Relaxed structures: amorphous Hf43Zr24Mg19Si14 oxide

A learned potential made each cell by melting and quenching, and DFT then relaxed it at 0 K.

A cell of the glass, with its volume free (Hf15Mg7O65Si5Zr9), relaxed in r2SCAN+rVV10:
101
Lattice="10.8319 0 0 0 10.8319 0 0 0 10.8319" pbc="T T T"
Hf 1.013 0.99 0.057
O 4.943 9.015 0.129
Hf 1.712 8.267 0.217
O 2.248 10.149 0.236
Mg 4.128 0.243 0.287
O 7.981 7.846 0.3
O 10.528 8.702 0.339
O 8.092 10.612 0.255
O 10.256 2.117 0.415
O 7.757 3.021 0.488
Mg 5.988 3.865 0.497
Hf 9.74 6.728 0.466
O 2.813 1.883 0.604
O 4.034 4.31 0.648
O 6.238 5.905 0.726
Hf 6.638 9.255 1.174
Zr 4.25 6.289 1.389
O 0.769 6.637 1.367
Hf 9.413 3.37 1.599
O 5.563 0.151 1.735
O 0.615 4.004 1.943
O 2.974 7.938 1.922
Mg 9.118 0.13 2.023
Mg 2.844 3.281 2.036
O 0.276 0.122 2.111
O 9.185 5.519 2.066
Si 1.137 5.463 2.412
Mg 7.136 5.786 2.483
O 2.731 5.305 2.552
O 5.663 8.063 2.554
O 7.9 9.561 2.808
O 9.108 1.922 2.936
O 4.498 2.723 3.044
O 5.225 5.646 3.116
O 7.164 3.91 3.207
O 3.07 10.708 3.156
Hf 4.896 0.785 3.476
Zr 3.51 8.724 3.688
Zr 1.161 0.14 3.869
O 0.639 5.946 3.904
O 1.671 2.127 4.045
O 7.827 6.807 3.993
Hf 6.849 8.523 4.211
O 6.768 0.932 4.34
Zr 5.182 4.161 4.351
O 5.119 9.74 4.428
Hf 8.108 2.718 4.518
Hf 9.525 5.896 4.497
O 1.66 8.982 4.551
O 3.087 4.17 5.02
O 3.769 7.146 5.037
O 9.428 4.061 5.053
Mg 2.18 5.943 5.139
Si 2.586 2.65 5.279
O 3.873 1.611 5.363
O 6.477 3.196 5.652
O 7.89 9.605 5.664
O 0.367 0.016 5.805
Si 7.264 0.266 5.757
O 8.535 1.248 6.027
O 6.108 7.786 6.09
O 5.215 5.293 6.224
O 9.676 6.7 6.222
Si 4.803 6.862 6.304
O 1.89 2.58 6.731
O 1.497 6.963 6.692
Hf 1.34 9.009 6.713
O 6.073 0.169 6.829
O 3.032 10.019 6.83
Hf 4.255 0.708 7.25
Hf 9.926 0.463 7.374
Mg 7.332 8.689 7.424
Zr 6.274 3.872 7.624
O 3.968 7.138 7.667
O 10.458 9.29 7.716
O 10.358 2.327 7.775
O 7.699 5.383 7.815
O 0.569 4.673 7.92
O 4.563 2.573 7.972
Si 0.925 3.07 7.964
Zr 9.658 5.926 8.058
O 7.498 2.508 8.383
O 8.2 10.584 8.401
Hf 2.074 6.33 8.539
O 8.667 7.675 8.661
O 3.012 4.656 8.768
O 6.106 7.97 8.843
O 2.078 8.507 8.877
Hf 4.205 8.67 9.139
O 4.292 10.709 9.089
O 1.667 2.404 9.285
O 10.688 0.167 9.443
O 5.76 4.69 9.41
Hf 7.012 6.346 9.647
O 0.303 6.643 9.618
Zr 9.348 9.404 9.634
Zr 3.663 3.146 9.789
Zr 7.338 1.523 10.028
O 8.858 5.421 10.099
O 3.253 6.965 10.354
O 5.455 2.004 10.477

A cell of the glass, with its volume free (Hf16Mg7O65Si5Zr8), relaxed in r2SCAN+rVV10:
101
Lattice="10.6751 0 0 0 10.6751 0 0 0 10.6751" pbc="T T T"
O 2.27 4.689 0.097
Zr 4.449 4.604 0.278
O 8.557 6.046 0.252
O 7.101 0 0.367
O 4.398 0.944 0.41
O 1.21 2.012 0.449
Mg 9.352 4.261 0.449
Mg 3.196 7.437 0.571
Hf 10.418 7.016 0.694
Hf 5.294 9.661 0.849
O 6.026 5.361 1.203
O 8.896 8.308 1.241
Hf 8.212 1.44 1.36
O 3.445 9.057 1.5
Zr 7.294 6.811 1.676
O 3.728 3.459 1.802
O 0.058 5.369 1.832
O 0.849 8.34 1.84
O 3.476 6.076 1.944
Si 1.023 1.613 1.987
Mg 9.974 9.746 1.967
O 6.366 2.214 2.114
O 8.524 3.507 2.142
Mg 1.996 4.676 2.052
O 10.228 1.008 2.268
Hf 4.402 1.67 2.282
O 6.214 8.39 2.394
O 2.213 0.638 2.539
O 1.065 3.011 2.811
O 5.108 10.565 2.873
O 8.105 0.035 2.994
Hf 2.248 9.215 3.058
Mg 10.036 4.135 3.348
O 8.376 6.812 3.494
Hf 7.136 3.327 3.757
Hf 4.094 5.983 3.848
O 3.639 7.975 3.9
O 10.596 9.548 3.925
Hf 6.509 9.636 3.932
O 5.858 4.981 3.992
O 2.551 4.754 4.093
O 3.829 1.999 4.345
O 9.125 2.425 4.302
Zr 9.686 7.82 4.599
Zr 9.464 0.525 4.744
Hf 2.035 2.845 4.654
O 0.634 6.779 4.699
O 6.569 1.791 4.918
O 0.335 4.022 5.125
O 8.203 4.502 5.081
O 6.14 7.821 5.118
O 2.513 9.762 5.106
O 0.915 1.18 5.226
Mg 7.097 6.074 5.258
O 8.235 9.558 5.251
O 5.446 10.114 5.722
O 3.402 6.408 5.877
Zr 4.055 8.4 5.976
Hf 4.939 1.511 6.068
Zr 1.461 5.599 6.092
Si 1.743 0.072 6.157
Zr 9.329 3.325 6.283
O 8.713 7.278 6.324
O 2.486 3.496 6.484
O 9.104 1.297 6.638
O 5.235 3.389 6.741
Zr 7.204 8.707 6.897
O 2.978 0.824 6.953
O 0.572 10.011 7.009
O 10.115 4.917 7.237
O 6.607 5.644 7.23
O 0.663 7.154 7.402
O 5.423 8.013 7.607
O 2.938 8.744 7.584
O 7.677 3.245 7.742
Si 6.289 4.11 7.707
Mg 7.503 1.277 7.92
O 5.488 1.007 8
Si 2.216 3.279 8.076
Hf 9.566 6.556 8.135
O 0.741 2.588 8.248
O 2.084 4.977 8.251
O 7.848 10.082 8.258
Hf 1.273 8.819 8.524
O 7.801 7.56 8.616
Hf 5.912 6.714 9.006
Hf 3.819 0.561 9.118
O 3.318 2.675 9.061
O 5.783 4.489 9.241
O 1.717 10.62 9.415
O 10.076 8.17 9.482
Hf 0.131 1.299 9.702
Si 1.562 5.569 9.666
O 4.451 9.475 9.737
O 10.608 5.45 9.763
O 4.214 6.411 9.973
Hf 8.227 9.167 10.043
O 1.669 7.177 10.058
O 9.146 2.392 10.418
O 6.487 8.013 10.634
O 9.682 10.539 10.663

A cell of the glass, with its volume free (Hf15Mg6O64Si5Zr9), relaxed in r2SCAN+rVV10:
99
Lattice="10.7174 0 0 0 10.7174 0 0 0 10.7174" pbc="T T T"
O 9.489 1.073 0.302
O 4.664 4.5 0.387
O 7.282 4.535 0.545
O 1.173 3.434 0.745
Hf 6.415 8.31 0.682
Si 2.34 9.553 0.878
O 3.846 10.163 0.854
Hf 5.583 0.528 1.013
O 7.116 2.085 1.133
O 1.09 10.537 1.322
O 4.302 2.206 1.385
Zr 9.053 5.66 1.624
Zr 3.793 6.388 1.604
O 7.633 7.144 1.743
O 6.971 9.925 1.721
O 2.45 8.188 1.802
Hf 5.849 3.609 1.891
O 9.564 3.732 1.95
Hf 8.973 1.782 2.141
O 2.787 4.774 2.313
O 5.174 7.986 2.332
O 0.198 5.918 2.493
O 5.386 5.493 2.607
Hf 0.892 3.993 2.688
O 0.245 1.987 3.103
O 5.515 0.64 3.195
Hf 0.584 0.002 3.347
O 9.179 0.167 3.261
O 10.694 8.776 3.433
O 2.697 10.611 3.371
Mg 3.616 1.654 3.523
Mg 1.234 7.249 3.51
O 7.626 2.617 3.576
O 8.013 5.411 3.606
O 3.326 6.8 3.636
O 4.986 3.235 3.711
Zr 6.59 6.957 3.682
Zr 3.841 8.965 3.671
Mg 7.314 10.085 3.677
O 2.306 3.2 4.173
O 8.117 8.276 4.215
Zr 3.865 4.862 4.392
Si 9.663 8.401 4.647
O 10.602 4.181 4.657
O 5.516 8.734 4.737
Hf 6.08 1.805 4.875
Hf 8.596 3.949 4.914
O 5.615 5.884 5.099
O 10.412 7.019 5.108
O 2.298 8.488 5.058
O 0.894 0.499 5.297
O 7.269 0.299 5.483
O 4.224 1.307 5.522
Zr 0.782 2.481 5.455
O 9.737 9.458 5.876
O 9.481 2.202 5.992
O 6.901 3.299 5.975
O 2.585 5.891 6.007
O 4.363 4.021 6.264
Si 2.574 7.5 6.338
O 8.537 5.265 6.468
Mg 5.598 8.854 6.711
Mg 0.837 9.803 6.736
Zr 8.861 0.447 6.777
Hf 6.159 4.995 6.851
Hf 10.223 6.27 6.946
O 2.025 2.718 6.979
O 3.863 8.005 7.181
O 6.663 7.084 7.265
O 1.294 7.806 7.339
Hf 3.553 1.294 7.397
O 2.43 10.475 7.628
O 5.195 0.002 7.721
Zr 2.915 4.495 7.717
O 0.662 4.931 7.853
O 9.248 7.538 8.05
O 7.356 9.438 7.954
O 10.371 0.021 8.161
O 4.713 5.481 8.298
Si 7.691 7.842 8.265
O 7.715 1.111 8.374
Mg 2.767 8.835 8.571
O 6.908 4.147 8.682
Si 6.404 0.117 8.812
O 3.87 2.834 8.755
O 9.57 3.087 9.311
O 2.374 4.759 9.706
O 5.919 1.429 9.834
O 1.82 1.625 9.814
Hf 7.721 2.692 9.825
Hf 0.263 4.341 9.818
O 7.277 7.298 9.765
Zr 5.942 5.543 9.888
Hf 0.372 0.378 10.003
O 1.737 9.302 10.098
O 6.113 9.815 10.082
O 9.939 5.777 10.54
Hf 3.058 3.05 10.625
O 4.809 7.139 10.682

A cell of the glass, with its volume free (Hf15Mg7O63Si5Zr8), relaxed in r2SCAN+rVV10:
98
Lattice="10.5646 0 0 0 10.5646 0 0 0 10.5646" pbc="T T T"
O 9.565 8.506 0.237
O 3.441 5.296 0.31
O 2.27 2.509 0.409
O 0.694 4.502 0.399
O 9.045 5.835 0.375
O 3.406 0.111 0.797
O 5.78 1.192 0.768
Si 4.799 4.55 0.761
O 0.701 10.39 0.773
O 7.805 3.645 1.01
Mg 5.293 7.596 1.01
O 5.921 5.684 1.224
O 1.582 7.865 1.301
O 6.674 9.117 1.491
Hf 9.609 4.265 1.647
O 4.223 3.537 1.873
Zr 2.206 4.563 1.852
Zr 2.021 1.143 2.01
O 10.309 2.207 2.081
Hf 10.501 8.845 2.117
Hf 5.113 10.428 2.162
O 4.209 8.62 2.278
O 0.438 5.311 2.7
O 8.938 7.56 2.801
Mg 6.818 5.932 3.033
O 1.587 9.967 3.032
O 9.275 10.255 3.004
O 3.879 1.118 3.133
O 3.105 5.875 3.095
Hf 2.638 7.764 3.142
Si 9.595 1.306 3.278
O 2.144 2.96 3.319
O 8.567 4.878 3.45
O 8.144 1.923 3.557
O 5.883 4.403 3.661
O 0.675 7.788 3.824
Zr 4.38 3.08 3.912
Hf 7.835 8.625 4.045
O 6.165 10.011 4.022
O 6.16 7.504 4.091
Hf 10.135 6.197 4.338
O 0.142 1.347 4.493
Zr 7.387 3.521 4.695
O 5.836 2.153 4.784
O 3.133 8.572 4.935
Mg 1.5 10.1 4.969
O 0.448 4.45 5.148
Mg 7.074 0.725 5.253
Hf 1.528 2.672 5.314
O 8.454 7.011 5.308
Hf 5.042 8.858 5.487
O 3.397 3.723 5.642
O 8.475 9.716 5.724
O 2.395 1.005 5.925
O 8.077 2.157 6.074
O 6.274 4.559 6.232
O 0.426 6.465 6.367
O 0.536 9.203 6.379
O 5.745 10.537 6.512
O 8.996 4.606 6.612
O 6.155 7.72 6.734
Si 0.105 4.89 6.793
Hf 7.414 6.1 6.819
Si 9.652 9.693 6.884
Mg 1.945 7.703 7.037
O 0.568 3.203 7.177
Hf 4.339 4.561 7.306
O 3.55 6.334 7.404
O 3.798 8.922 7.358
O 9.778 0.651 7.515
Mg 2.994 0.199 7.556
Zr 9 2.614 7.668
Si 5.845 0.371 8.087
O 7.014 1.458 8.429
O 5.84 5.653 8.418
O 9.342 8.988 8.382
O 3.152 3.521 8.496
O 0.339 5.15 8.483
O 8.416 6.403 8.507
Hf 4.983 7.61 8.459
O 4.442 0.98 8.59
O 6.191 9.545 8.883
O 7.982 3.688 9.034
O 1.331 7.791 9.031
O 1.682 10.477 8.969
Hf 1.327 3.471 9.345
Zr 10.138 6.939 9.426
Hf 10.314 0.173 9.545
O 10.32 2.182 9.477
Hf 7.285 5.319 10.026
O 6.595 7.359 10.037
O 4.043 8.09 10.146
O 5.559 3.653 10.194
Mg 4.068 1.839 10.296
Zr 7.626 9.095 10.331
Hf 7.235 2.144 10.403
Zr 2.346 9.074 10.365
O 8.429 0.472 10.464

A cell of the glass, with its volume free (Hf15Mg7O65Si5Zr9), relaxed in r2SCAN+rVV10:
101
Lattice="10.8239 0 0 0 10.8239 0 0 0 10.8239" pbc="T T T"
O 4.124 3.727 0.039
O 2.656 10.461 0.215
Hf 3.365 1.649 0.348
Hf 0.193 6.349 0.36
O 9.348 5.261 0.664
O 3.958 6.546 0.676
O 6.796 6.629 0.745
Hf 5.347 5.143 0.895
Hf 0.855 9.492 0.984
Hf 8.793 3.301 1.168
O 1.513 5.262 1.374
O 8.178 1.302 1.498
O 4.867 1.397 1.706
O 6.747 3.76 1.746
O 10.578 7.812 1.666
O 10.175 10.507 1.838
O 4.847 8.971 1.944
O 2.643 2.775 2.086
O 2.362 8.557 2.084
O 10.601 3.174 2.376
Mg 6.602 1.667 2.516
Zr 6.447 7.68 2.574
O 8.187 8.688 2.659
O 5.379 5.806 2.924
Si 3.512 9.369 2.895
O 2.952 0.064 2.992
Zr 1.57 4.271 3.131
O 7.968 6.114 3.213
Zr 9.659 7.156 3.367
Hf 3.871 1.766 3.479
O 8.431 3.152 3.528
Hf 8.943 10.344 3.501
Hf 6.812 4.53 3.644
Si 9.961 2.73 3.838
O 0.293 5.912 3.82
O 7.067 0.207 3.874
O 5.645 2.847 3.973
O 10.135 1.131 4.264
O 10.314 8.774 4.448
O 3.926 8.948 4.392
O 2.875 5.441 4.625
O 6.194 8.016 4.558
O 2.583 2.793 4.681
O 0.196 3.385 4.852
O 4.797 0.851 5.107
Mg 4.288 7.086 5.164
Zr 5.798 9.954 5.286
Mg 1.291 6.634 5.373
O 8.563 9.761 5.547
O 6.987 4.449 5.636
Zr 1.012 1.42 5.705
O 8.712 7.135 5.666
O 2.17 10.624 5.799
Zr 6.265 2.273 6.017
Si 9.615 8.458 6.066
O 8.343 2.124 6.346
Hf 2.911 4.165 6.275
O 2.665 7.818 6.303
O 4.667 3.348 6.736
Hf 7.299 6.096 6.676
O 0.148 7.791 6.702
Si 2.847 9.423 6.668
O 5.372 6.522 6.759
O 6.563 0.215 6.924
O 1.568 5.525 7.012
O 4.451 9.627 6.95
Zr 8.735 0.339 7.062
O 1.84 2.6 7.09
O 10.783 0.619 7.211
O 9.113 9.041 7.722
O 10.281 3.461 7.916
O 6.596 2.756 8.025
O 8.174 5.073 8.118
O 2.074 9.428 8.133
Hf 1.545 7.274 8.204
O 3.151 4.269 8.503
Mg 5.264 10.652 8.538
Zr 8.55 2.987 8.641
Mg 5.211 7.308 8.567
O 7.258 7.459 8.6
Hf 1.167 3.578 8.755
Mg 1.232 0.247 8.878
O 8.377 0.89 8.939
Hf 4.951 3.441 8.892
O 3.34 7.075 9.051
Si 8.541 8.399 9.11
O 4.548 1.488 9.466
O 1.051 5.525 9.525
O 5.719 5.338 9.584
O 9.486 7.198 9.726
O 5.034 9.048 9.664
O 1.741 2.02 9.859
Hf 7.847 5.815 10.009
Mg 2.974 5.425 10.205
O 8.162 9.464 10.236
O 0.022 10.363 10.173
O 7.658 3.805 10.305
O 1.368 7.974 10.406
O 9.735 2.363 10.474
Hf 9.143 0.349 10.793
Zr 3.585 8.452 10.803

A cell of the glass, with its volume free (Hf16Mg7O65Si5Zr8), relaxed in r2SCAN+rVV10:
101
Lattice="10.7084 0 0 0 10.7084 0 0 0 10.7084" pbc="T T T"
Hf 0.565 9.108 0.024
O 5.46 4.292 0.104
O 2.033 7.521 0.085
O 2.106 2.173 0.209
O 4.439 10.291 0.177
O 0.265 5.378 0.289
Zr 9.223 6.544 0.279
Si 1.79 5.912 0.484
O 2.089 10.274 0.741
Hf 3.788 3.27 0.787
O 7.214 2.211 1.216
O 7.455 5.919 1.192
Hf 3.608 8.641 1.176
Hf 5.939 0.442 1.413
O 9.85 2.22 1.391
O 4.515 6.797 1.519
O 10.148 8.3 1.536
Mg 6.739 4.073 1.628
O 8.379 0.017 1.666
O 4.551 1.751 1.728
Hf 1.03 1.456 1.791
Mg 10.309 4.12 1.955
O 1.978 5.986 2.107
O 9.753 6.06 2.343
O 5.314 9.25 2.327
O 1.186 3.222 2.731
O 3.672 4.024 2.652
O 8.435 3.985 2.847
O 0.144 10.623 2.764
O 2.376 8.616 2.863
Hf 9.203 9.482 2.946
Zr 8.224 1.921 3.113
O 6.072 5.054 3.233
O 6.566 0.579 3.294
O 2.309 1.053 3.437
Zr 3.938 5.943 3.362
Hf 0.682 6.902 3.427
O 7.569 8.107 3.358
Hf 7.951 5.865 3.509
Si 6.001 8.634 3.685
Hf 2.772 2.997 4.198
Hf 1.629 10.03 4.199
O 5.173 7.365 4.266
O 10.693 8.597 4.375
O 8.809 0.153 4.494
O 9.856 2.451 4.478
O 2.252 6.391 4.578
O 7.023 2.535 4.667
O 10.129 5.982 4.788
O 5.932 9.534 5.039
O 4.199 1.921 5.125
Mg 5.954 4.163 5.084
O 4.042 4.697 5.098
Zr 5.858 0.953 5.174
Si 9.796 1.111 5.365
Mg 10.405 4.123 5.415
O 7.319 5.718 5.436
O 1.61 3.838 5.595
O 2.703 9.483 5.747
O 0.519 0.516 5.779
Mg 10.367 7.568 6.203
Mg 5.583 7.906 6.224
Zr 2.63 5.436 6.541
O 9.082 1.484 6.801
O 6.401 3.764 6.978
O 3.989 7.144 7.042
O 6.464 0.763 7.128
O 9.361 4.083 7.084
O 1.368 7.056 7.06
O 8.763 7.051 7.22
O 10.128 9.342 7.302
Hf 7.774 5.287 7.364
Zr 2.64 8.563 7.431
O 6.629 8.695 7.724
Si 7.774 1.318 7.834
O 3.688 4.293 7.898
Zr 0.055 0.445 8.116
O 1.744 1.509 8.335
O 0.87 4.49 8.3
O 4.002 10.154 8.275
Hf 8.58 8.595 8.393
Si 10.075 4.024 8.599
O 8.582 0.13 8.683
Hf 5.42 3.666 8.679
O 6.269 5.594 8.762
O 1.528 9.709 8.917
O 7.369 2.377 9.009
Mg 2.25 3.364 8.96
O 9.969 2.49 9.214
Hf 5.637 9.588 9.209
O 8.996 5.065 9.352
O 4.202 2.233 9.569
Hf 2.908 0.545 9.702
O 10.059 7.898 9.659
O 4.724 7.995 10.022
O 7.54 7.742 10.106
O 6.845 0.056 10.33
O 10.389 0.159 10.344
O 2.774 4.841 10.517
Hf 8.634 1.324 10.591
Zr 5.92 6.46 10.593
